Relaxed surfaces of Ni2Te (P-3m1)

Miller indices refer to the conventional cell with roughly a = 4.0 Å, c = 7.7 Å. A slab's termination, or an adsorbate's site, needn't be the most stable one. Unless it was free, the lattice is the bulk crystal's, which may come from another functional.

A (0001) slab (8 Ni and 4 Te atoms), relaxed in r2SCAN:
12
Lattice="3.9926 0 0 -1.9963 3.4577 0 0 0 26.2203" pbc="T T F"
Te 0 2.305 7.126
Ni 0 0 8.062
Ni 1.996 1.153 8.846
Ni 0 2.305 9.682
Ni 0 0 10.467
Te 1.996 1.153 11.407
Te 0 2.305 14.813
Ni 0 0 15.753
Ni 1.996 1.153 16.538
Ni 0 2.305 17.375
Ni 0 0 18.159
Te 1.996 1.153 19.094
